Relaxed structures: P-3m1 PtTe2(0001) on P63/m AcBr3(10-10)

8 cells of PtTe2(0001) on 3 of AcBr3(10-10), with [11-20] along [1-210]; the film is strained by +0.8% and +0.0% in the plane and −0.4% along its normal. The learned potential PET-MAD placed the film on the substrate, for up to three pairs of terminations. DFT then relaxed up to 6 Å on each side of the interface, with the rest of the substrate held and the rest of the film rigid, and the same atoms of each slab alone.

The strained slab of P-3m1 PtTe2(0001) alone (24 Pt and 48 Te atoms), relaxed in r2SCAN+rVV10:
72
Lattice="0 8.0832 0 -14.1179 0 0 0 0 26.88" pbc="T T F"
Te -8.063 1.91 6.769
Te -1.004 1.91 6.77
Te -11.592 3.931 6.769
Te -4.533 3.931 6.769
Te -8.063 5.952 6.77
Te -1.004 5.952 6.769
Te -11.592 7.973 6.769
Te -4.533 7.973 6.77
Pt -10.409 1.91 8.143
Pt -3.35 1.91 8.143
Pt -13.939 3.931 8.143
Pt -6.88 3.931 8.143
Pt -10.41 5.952 8.143
Pt -3.35 5.951 8.143
Pt -13.939 7.972 8.143
Pt -6.88 7.973 8.143
Te -12.762 1.91 9.48
Te -5.703 1.91 9.481
Te -9.232 3.931 9.48
Te -2.173 3.931 9.481
Te -12.762 5.952 9.481
Te -5.703 5.952 9.48
Te -9.232 7.972 9.48
Te -2.174 7.973 9.48
Te -8.015 1.913 12.088
Te -0.957 1.913 12.088
Te -11.545 3.934 12.088
Te -4.486 3.934 12.088
Te -8.015 5.955 12.088
Te -0.957 5.955 12.088
Te -11.545 7.975 12.088
Te -4.486 7.975 12.088
Pt -10.367 1.914 13.444
Pt -3.308 1.914 13.444
Pt -13.896 3.935 13.444
Pt -6.837 3.935 13.444
Pt -10.367 5.956 13.444
Pt -3.308 5.956 13.444
Pt -13.896 7.977 13.444
Pt -6.837 7.977 13.444
Te -12.715 1.914 14.799
Te -5.656 1.914 14.799
Te -9.186 3.935 14.799
Te -2.127 3.935 14.799
Te -12.715 5.956 14.799
Te -5.656 5.956 14.799
Te -9.186 7.976 14.799
Te -2.127 7.976 14.799
Te -7.991 1.906 17.437
Te -0.932 1.906 17.437
Te -11.521 3.927 17.437
Te -4.462 3.927 17.437
Te -7.991 5.947 17.437
Te -0.932 5.947 17.437
Te -11.521 7.968 17.437
Te -4.462 7.968 17.437
Pt -10.34 1.906 18.789
Pt -3.281 1.906 18.789
Pt -13.869 3.927 18.789
Pt -6.81 3.927 18.789
Pt -10.34 5.948 18.789
Pt -3.281 5.948 18.789
Pt -13.869 7.968 18.789
Pt -6.81 7.968 18.789
Te -12.687 1.905 20.162
Te -5.628 1.905 20.162
Te -9.158 3.926 20.162
Te -2.099 3.926 20.162
Te -12.687 5.947 20.162
Te -5.628 5.947 20.162
Te -9.158 7.968 20.162
Te -2.099 7.968 20.162
